Relaxed structures: P63/m Si3N4(10-10) on Fm-3m Xe(111)

3 cells of Si3N4(10-10) on 4 of Xe(111), with [1-210] along [1-21]; the film is strained by −0.6% and −1.3% in the plane and +0.8% along its normal. The learned potential PET-MAD placed the film on the substrate, for up to three pairs of terminations. DFT then relaxed up to 6 Å on each side of the interface, with the rest of the substrate held and the rest of the film rigid, and the same atoms of each slab alone.

The interface (72 N, 54 Si and 24 Xe atoms), relaxed in r2SCAN+rVV10:
150
Lattice="0 7.4966 0 -8.6563 0 0 0 0 53.76" pbc="T T F"
Xe -6.501 1.24 7.355
Xe -2.173 1.24 7.355
Xe -4.337 4.989 7.355
Xe -0.009 4.989 7.355
Xe -4.34 2.498 10.968
Xe -0.012 2.498 10.968
Xe -6.504 6.246 10.968
Xe -2.176 6.246 10.968
Xe -4.328 0 14.579
Xe 0 0 14.579
Xe -6.492 3.748 14.579
Xe -2.164 3.748 14.579
Xe -6.492 1.249 18.113
Xe -2.164 1.249 18.113
Xe -4.328 4.998 18.113
Xe 0 4.998 18.113
Xe -6.452 6.045 21.736
Xe -2.141 6.091 21.698
Xe -8.637 2.342 21.758
Xe -4.3 2.34 21.808
Xe -8.62 7.199 25.231
Xe -4.306 7.184 25.301
Xe -6.449 3.397 25.516
Xe -2.105 3.387 25.553
N -5.942 5.67 28.543
N -3.056 5.669 28.544
N -0.171 5.667 28.544
N -5.944 0.985 28.649
N -3.054 0.984 28.651
N -0.171 0.987 28.654
Si -4.499 4.997 29.047
Si -1.614 4.995 29.048
Si -7.384 5.001 29.058
N -7.385 3.368 29.326
N -4.499 3.364 29.313
N -1.613 3.366 29.329
Si -5.943 2.372 29.496
Si -3.056 2.372 29.498
Si -0.17 2.374 29.503
Si -5.941 7.149 29.545
Si -3.056 7.148 29.547
Si -0.173 7.149 29.545
N -7.385 6.587 30.52
N -4.499 6.592 30.523
N -1.613 6.592 30.523
N -5.941 1.959 31.203
N -3.058 1.959 31.204
N -0.171 1.958 31.206
Si -7.384 1.893 32.109
Si -4.5 1.893 32.109
Si -1.614 1.893 32.109
Si -7.385 6.42 32.313
Si -4.5 6.42 32.313
Si -1.614 6.421 32.313
N -5.942 5.566 32.749
N -3.057 5.567 32.75
N -0.172 5.567 32.749
N -7.384 0.472 33.077
N -4.5 0.472 33.077
N -1.615 0.473 33.077
N -7.385 3.239 33.169
N -4.5 3.238 33.169
N -1.614 3.239 33.169
Si -5.942 4.048 33.604
Si -3.057 4.048 33.604
Si -0.171 4.048 33.604
Si -7.385 0.742 34.794
Si -4.499 0.742 34.794
Si -1.614 0.742 34.794
N -5.942 1.54 35.301
N -3.057 1.54 35.301
N -0.171 1.54 35.301
N -5.942 4.269 35.315
N -3.057 4.269 35.315
N -0.171 4.269 35.315
N -7.385 6.675 35.523
N -4.499 6.675 35.523
N -1.614 6.675 35.523
Si -5.942 5.852 35.987
Si -3.057 5.852 35.987
Si -0.171 5.852 35.987
Si -5.942 2.901 36.361
Si -3.057 2.901 36.361
Si -0.171 2.901 36.361
N -7.385 2.861 37.317
N -4.5 2.861 37.317
N -1.614 2.861 37.317
N -5.942 5.677 37.711
N -3.057 5.677 37.711
N -0.171 5.677 37.711
Si -7.385 5.637 38.667
Si -4.5 5.637 38.667
Si -1.614 5.637 38.667
Si -7.385 2.686 39.041
Si -4.5 2.686 39.041
Si -1.614 2.686 39.041
N -5.943 1.863 39.506
N -3.057 1.863 39.506
N -0.172 1.863 39.506
N -7.385 4.269 39.712
N -4.5 4.269 39.712
N -1.614 4.269 39.712
N -7.385 6.999 39.727
N -4.5 6.999 39.727
N -1.614 6.999 39.727
Si -5.942 0.299 40.234
Si -3.057 0.299 40.234
Si -0.171 0.299 40.234
Si -7.385 4.49 41.424
Si -4.499 4.49 41.424
Si -1.614 4.49 41.424
N -5.943 5.285 41.917
N -3.057 5.285 41.917
N -0.172 5.285 41.917
N -5.942 0.529 41.955
N -3.057 0.529 41.955
N -0.171 0.529 41.955
N -7.386 2.938 42.175
N -4.5 2.938 42.175
N -1.615 2.938 42.175
Si -5.943 2.114 42.63
Si -3.057 2.114 42.63
Si -0.172 2.114 42.63
Si -5.943 6.637 42.974
Si -3.058 6.637 42.974
Si -0.172 6.637 42.974
N -7.386 6.567 43.92
N -4.5 6.567 43.92
N -1.615 6.567 43.92
N -5.942 1.989 44.37
N -3.057 1.989 44.37
N -0.171 1.989 44.37
Si -7.385 1.693 45.329
Si -4.5 1.693 45.329
Si -1.614 1.693 45.329
Si -7.386 6.53 45.672
Si -4.5 6.53 45.672
Si -1.615 6.53 45.672
N -5.943 5.6 46.079
N -3.058 5.6 46.079
N -0.172 5.6 46.079
N -7.387 3.198 46.347
N -4.502 3.198 46.347
N -1.616 3.198 46.347
Si -5.944 3.993 46.262
Si -3.059 3.993 46.262
Si -0.173 3.993 46.262
N -7.382 0.479 46.399
N -4.496 0.479 46.399
N -1.611 0.479 46.399

The strained slab of P63/m Si3N4(10-10) alone (72 N and 54 Si atoms), relaxed in r2SCAN+rVV10:
126
Lattice="0 7.4966 0 -8.6563 0 0 0 0 32" pbc="T T F"
N -5.943 5.647 7.066
N -3.057 5.647 7.066
N -0.172 5.647 7.066
N -5.943 0.972 7.178
N -3.057 0.972 7.178
N -0.172 0.972 7.178
Si -7.386 4.987 7.596
Si -4.5 4.987 7.596
Si -1.615 4.987 7.596
N -7.386 3.351 7.854
N -4.5 3.351 7.854
N -1.615 3.351 7.854
Si -5.943 2.357 8.028
Si -3.057 2.357 8.028
Si -0.172 2.357 8.028
Si -5.943 7.13 8.061
Si -3.058 7.13 8.061
Si -0.172 7.13 8.062
N -7.385 6.561 9.041
N -4.5 6.561 9.041
N -1.615 6.561 9.041
N -5.943 1.932 9.731
N -3.057 1.932 9.731
N -0.172 1.932 9.731
Si -7.386 1.864 10.635
Si -4.5 1.864 10.635
Si -1.615 1.864 10.635
Si -7.385 6.39 10.835
Si -4.5 6.39 10.835
Si -1.615 6.39 10.835
N -5.943 5.535 11.268
N -3.057 5.535 11.268
N -0.172 5.535 11.268
N -7.386 0.442 11.6
N -4.5 0.442 11.6
N -1.615 0.442 11.6
N -7.385 3.209 11.694
N -4.5 3.209 11.694
N -1.615 3.209 11.694
Si -5.943 4.018 12.127
Si -3.057 4.018 12.127
Si -0.172 4.018 12.127
Si -7.385 0.713 13.317
Si -4.5 0.713 13.317
Si -1.615 0.713 13.317
N -5.943 1.51 13.825
N -3.057 1.51 13.825
N -0.172 1.51 13.825
N -5.943 4.239 13.839
N -3.057 4.239 13.839
N -0.172 4.239 13.839
N -7.385 6.645 14.046
N -4.5 6.645 14.046
N -1.614 6.645 14.046
Si -5.942 5.823 14.511
Si -3.057 5.823 14.511
Si -0.172 5.823 14.511
Si -5.943 2.872 14.885
Si -3.057 2.872 14.885
Si -0.172 2.872 14.885
N -7.386 2.832 15.84
N -4.5 2.832 15.84
N -1.615 2.832 15.84
N -5.943 5.647 16.235
N -3.057 5.647 16.235
N -0.172 5.647 16.235
Si -7.385 5.608 17.19
Si -4.5 5.608 17.19
Si -1.615 5.608 17.19
Si -7.386 2.656 17.564
Si -4.5 2.656 17.564
Si -1.615 2.656 17.564
N -5.943 1.834 18.029
N -3.058 1.834 18.029
N -0.172 1.834 18.029
N -7.386 4.24 18.235
N -4.5 4.24 18.235
N -1.615 4.24 18.235
N -7.385 6.969 18.25
N -4.5 6.969 18.25
N -1.615 6.969 18.25
Si -5.943 0.27 18.758
Si -3.057 0.27 18.758
Si -0.172 0.27 18.758
Si -7.385 4.461 19.948
Si -4.5 4.461 19.948
Si -1.615 4.461 19.948
N -5.943 5.255 20.44
N -3.058 5.255 20.44
N -0.172 5.255 20.44
N -5.943 0.5 20.478
N -3.057 0.5 20.478
N -0.172 0.5 20.478
N -7.386 2.908 20.698
N -4.501 2.908 20.698
N -1.615 2.908 20.698
Si -5.943 2.085 21.153
Si -3.058 2.085 21.153
Si -0.172 2.085 21.153
Si -5.944 6.608 21.497
Si -3.058 6.608 21.497
Si -0.173 6.608 21.497
N -7.386 6.537 22.443
N -4.501 6.537 22.443
N -1.615 6.537 22.443
N -5.943 1.96 22.893
N -3.057 1.96 22.893
N -0.172 1.96 22.893
Si -7.385 1.664 23.853
Si -4.5 1.664 23.853
Si -1.615 1.664 23.853
Si -7.386 6.5 24.196
Si -4.501 6.5 24.196
Si -1.615 6.5 24.196
N -5.944 5.571 24.602
N -3.058 5.571 24.602
N -0.173 5.571 24.602
Si -5.945 3.963 24.785
Si -3.059 3.963 24.785
Si -0.174 3.963 24.785
N -7.382 0.449 24.922
N -4.497 0.449 24.922
N -1.611 0.449 24.922
N -7.388 3.168 24.871
N -4.502 3.168 24.871
N -1.617 3.168 24.871
